Relaxed structures from a DFT study of the aqueous cleavage of the Sb-O bond of Sb(OH)2-OSb(OH)2 (a cluster model of the native oxide of a III-V compound of Sb) by F⁻; 3 further explicit waters

They can include metastable forms and fragments. Learned potentials proposed many of the starting structures.

The reactants' complex (1 F, 10 H, 8 O and 2 Sb atoms, charge -1, singlet), relaxed in B3LYP-D4 in a continuum of water:
21
pbc="F F F"
O -2.281 -2.043 -2.028
Sb -0.297 -2.012 -1.697
O -0.413 -2.167 0.317
O -0.166 -0.007 -1.677
Sb -1.259 1.369 -0.694
O -3.042 0.483 -1.133
O -1.348 0.348 1.029
F 0.644 0.911 2.563
O 1.561 2.584 0.751
O 2.468 0.417 -0.868
O 1.944 -1.08 1.438
H -2.68 -1.199 -1.708
H -0.862 -1.357 0.669
H -3.505 0.967 -1.838
H -0.596 0.597 1.651
H 1.216 1.999 1.476
H 1.95 1.944 0.117
H 1.577 0.316 -1.275
H 2.403 -0.152 -0.064
H 1.492 -0.337 1.922
H 1.195 -1.583 1.046

The products' complex (1 F, 10 H, 8 O and 2 Sb atoms, charge -1, singlet), relaxed in B3LYP-D4 in a continuum of water:
21
pbc="F F F"
O -2.198 -0.93 0.129
Sb -1.581 -1.066 -1.773
O -1.939 0.845 -2.271
O 0.382 -0.84 -1.396
Sb 1.079 0.457 2.124
O -0.92 0.816 1.843
O 1.048 -1.423 1.377
F 0.349 -0.502 3.912
O 2.351 -2.578 -2.051
O -1.097 2.605 -0.307
O 1.137 1.203 0.064
H -1.695 -0.282 0.685
H -1.667 1.487 -1.564
H -1.375 0.616 2.677
H 0.833 -1.409 0.421
H 1.63 -1.942 -1.807
H 2.594 -3 -1.215
H -1.443 2.191 0.509
H -0.173 2.237 -0.29
H 2.037 1.504 -0.138
H 0.648 0.012 -0.928

An intermediate (1 F, 10 H, 8 O and 2 Sb atoms, charge -1, singlet), relaxed in B3LYP-D4 in a continuum of water:
21
pbc="F F F"
O -1.5 -2.004 -2.496
Sb -0.101 -2.127 -1.058
O -1.354 -1.733 0.484
O 0.498 -0.223 -1.247
Sb -0.534 1.496 -1.328
O -1.902 0.974 0.082
O -1.934 0.705 -2.626
F 1.966 0.367 2.231
O 0.273 -1.574 2.768
O 3.028 -0.178 -0.12
O 0.581 2.12 1.022
H -1.759 -1.054 -2.61
H -1.685 -0.806 0.4
H -1.613 1.352 0.93
H -1.779 1.032 -3.527
H -0.31 -1.634 1.978
H 0.912 -0.843 2.557
H 2.184 -0.165 -0.625
H 2.718 0.001 0.804
H 1.134 1.428 1.51
H 1.178 2.868 0.873

An intermediate (1 F, 10 H, 8 O and 2 Sb atoms, charge -1, singlet), relaxed in B3LYP-D4 in a continuum of water:
21
pbc="F F F"
O 0.835 1.294 2.206
Sb 2.12 1.314 0.639
O 3.329 -0.125 1.347
O 1.02 0.068 -0.473
Sb 0.056 -1.635 -0.027
O 1.908 -2.324 0.701
O -0.354 -1.219 1.935
F -1.87 -0.331 -0.24
O 0.413 0.886 -3.018
O -1.625 2.054 0.983
O -2.36 0.44 -2.693
H 0.45 0.387 2.287
H 2.883 -1.005 1.218
H 1.801 -3.13 1.232
H -1.282 -0.937 2
H -0.56 0.755 -3.015
H 0.68 0.608 -2.109
H -0.778 1.92 1.46
H -1.753 1.196 0.514
H -2.222 0.113 -1.764
H -2.691 -0.328 -3.183

An intermediate (1 F, 10 H, 8 O and 2 Sb atoms, charge -1, singlet), relaxed in B3LYP-D4 in a continuum of water:
21
pbc="F F F"
O 1.289 -0.342 -1.842
Sb 2.773 -0.633 -0.672
O 1.609 -1.447 0.82
O 2.549 1.282 0.143
Sb 0.489 2.331 0.844
O -0.178 1.668 -0.93
O 0.15 0.628 1.879
F -1.481 2.812 1.244
O -2.372 -0.471 1.674
O -0.74 -2.004 -1.836
O -2.422 0.087 -1.082
H -1.482 -0.071 1.82
H 2.156 -1.896 1.486
H 0.402 0.93 -1.305
H 0.707 -0.12 1.543
H 3.259 1.508 0.768
H -2.516 -0.317 0.713
H -0.634 -2.58 -1.064
H 0.073 -1.402 -1.819
H -1.937 -0.716 -1.386
H -1.694 0.752 -0.999

An intermediate (1 F, 10 H, 8 O and 2 Sb atoms, charge -1, singlet), relaxed in B3LYP-D4 in a continuum of water:
21
pbc="F F F"
O -2.371 -0.593 -2.449
Sb -0.496 -0.112 -2.951
O -0.317 1.511 -1.801
O 0.213 -1.373 -1.511
Sb -0.443 -1.149 0.954
O -0.127 0.742 0.721
O -2.364 -1.022 0.236
F -1.237 -0.839 2.876
O 2.422 1.216 0.371
O 2.902 -0.952 -1.193
O -1.539 1.985 2.598
H -2.433 -0.74 -1.467
H -0.282 1.246 -0.827
H 1.203 -1.307 -1.449
H -2.85 -1.844 0.414
H 2.853 1.207 1.238
H 1.438 1.049 0.558
H 2.807 -0.172 -0.583
H 3.335 -1.638 -0.662
H -0.994 1.621 1.839
H -1.721 1.165 3.089

A reactant or product on its own (4 H, 5 O and 2 Sb atoms, singlet), relaxed in B3LYP-D4 in a continuum of water:
11
pbc="F F F"
O -0.974 -0.577 1.499
Sb 0.594 0.703 1.601
O -0.22 1.801 0.088
O 1.659 -0.479 0.419
Sb 1.257 -1.347 -1.345
O -0.499 -2.141 -0.751
O 0.483 0.318 -2.175
H -1.736 -0.275 2.02
H 0.125 2.71 0.091
H -0.848 -1.631 0.017
H 0.157 0.918 -1.462

A reactant or product on its own (3 H, 3 O and 1 Sb atoms, singlet), relaxed in B3LYP-D4 in a continuum of water:
7
pbc="F F F"
O 0.143 -1.556 0.738
Sb 0.752 0.034 -0.328
O -1.079 0.209 -1.172
O 0.223 1.112 1.287
H 0.36 -2.387 0.284
H -1.012 0.587 -2.065
H 0.614 2.001 1.255
